Relaxed structures from a DFT study of atomic P adsorbed on Ru(0001)

They can include metastable forms and reference structures, such as a clean host or a free molecule. Learned potentials proposed many of the starting structures, and made any amorphous part.

A slab (PRu64), relaxed in rev-vdW-DF2 with the first 32 atoms held:
65
Lattice="10.8425 0 0 -5.4212 9.3898 0 0 0 22.5" pbc="T T F"
Ru 0 1.565 6
Ru 2.711 1.565 6
Ru 5.421 1.565 6
Ru 8.132 1.565 6
Ru -1.355 3.912 6
Ru 1.355 3.912 6
Ru 4.066 3.912 6
Ru 6.777 3.912 6
Ru -2.711 6.26 6
Ru 0 6.26 6
Ru 2.711 6.26 6
Ru 5.421 6.26 6
Ru -4.066 8.607 6
Ru -1.355 8.607 6
Ru 1.355 8.607 6
Ru 4.066 8.607 6
Ru 1.355 0.783 8.138
Ru 4.066 0.783 8.138
Ru 6.777 0.783 8.138
Ru 9.487 0.783 8.138
Ru 0 3.13 8.138
Ru 2.711 3.13 8.138
Ru 5.421 3.13 8.138
Ru 8.132 3.13 8.138
Ru -1.355 5.477 8.138
Ru 1.355 5.477 8.138
Ru 4.066 5.477 8.138
Ru 6.777 5.477 8.138
Ru -2.711 7.825 8.138
Ru 0 7.825 8.138
Ru 2.711 7.825 8.138
Ru 5.421 7.825 8.138
Ru 0.001 1.565 10.273
Ru 2.719 1.562 10.269
Ru 5.433 1.561 10.271
Ru 8.139 1.561 10.254
Ru -1.351 3.905 10.269
Ru 1.369 3.911 10.275
Ru 4.064 3.913 10.274
Ru 6.786 3.904 10.271
Ru 2.718 6.249 10.275
Ru -2.705 6.255 10.268
Ru 0.006 6.256 10.266
Ru 5.428 6.254 10.269
Ru -4.06 8.604 10.267
Ru -1.349 8.605 10.268
Ru 1.364 8.607 10.269
Ru 4.066 8.606 10.273
Ru 1.35 0.784 12.333
Ru 4.076 0.783 12.335
Ru 0.035 3.147 12.331
Ru 2.712 3.112 12.331
Ru 5.396 3.145 12.329
Ru -1.354 5.473 12.334
Ru 1.347 5.482 12.33
Ru 4.082 5.485 12.331
Ru 6.781 5.469 12.335
Ru -2.707 7.823 12.327
Ru 0.004 7.826 12.334
Ru 2.713 7.786 12.33
Ru 5.417 7.828 12.333
Ru 6.672 0.718 12.395
Ru 9.592 0.722 12.391
Ru 8.135 3.253 12.395
P 8.132 1.565 13.961

A slab (PRu64), relaxed in rev-vdW-DF2 with the first 32 atoms held:
65
Lattice="10.8425 0 0 -5.4212 9.3898 0 0 0 22.5" pbc="T T F"
Ru 0 1.565 6
Ru 2.711 1.565 6
Ru 5.421 1.565 6
Ru 8.132 1.565 6
Ru -1.355 3.912 6
Ru 1.355 3.912 6
Ru 4.066 3.912 6
Ru 6.777 3.912 6
Ru -2.711 6.26 6
Ru 0 6.26 6
Ru 2.711 6.26 6
Ru 5.421 6.26 6
Ru -4.066 8.607 6
Ru -1.355 8.607 6
Ru 1.355 8.607 6
Ru 4.066 8.607 6
Ru 1.355 0.783 8.138
Ru 4.066 0.783 8.138
Ru 6.777 0.783 8.138
Ru 9.487 0.783 8.138
Ru 0 3.13 8.138
Ru 2.711 3.13 8.138
Ru 5.421 3.13 8.138
Ru 8.132 3.13 8.138
Ru -1.355 5.477 8.138
Ru 1.355 5.477 8.138
Ru 4.066 5.477 8.138
Ru 6.777 5.477 8.138
Ru -2.711 7.825 8.138
Ru 0 7.825 8.138
Ru 2.711 7.825 8.138
Ru 5.421 7.825 8.138
Ru 2.717 1.552 10.242
Ru -0.003 6.262 10.241
Ru 5.436 6.26 10.242
Ru 0.01 1.562 10.272
Ru 5.423 1.561 10.272
Ru 8.139 1.561 10.265
Ru -1.347 3.912 10.273
Ru 1.364 3.909 10.273
Ru 4.068 3.911 10.272
Ru 6.781 3.913 10.272
Ru -2.704 6.253 10.273
Ru 2.718 6.254 10.273
Ru -4.061 8.604 10.272
Ru -1.346 8.604 10.273
Ru 1.36 8.6 10.273
Ru 4.074 8.6 10.272
Ru 1.354 0.782 12.327
Ru 4.07 0.783 12.327
Ru 6.777 0.782 12.331
Ru 9.488 0.782 12.33
Ru -0.024 3.113 12.337
Ru 5.449 3.114 12.335
Ru 8.133 3.13 12.331
Ru -1.355 5.472 12.326
Ru 6.778 5.473 12.327
Ru -2.71 7.825 12.33
Ru 0.005 7.827 12.326
Ru 5.421 7.826 12.327
Ru 2.713 7.854 12.337
Ru 2.715 3.126 12.4
Ru 1.354 5.478 12.396
Ru 4.072 5.476 12.4
P 2.713 4.694 14.124
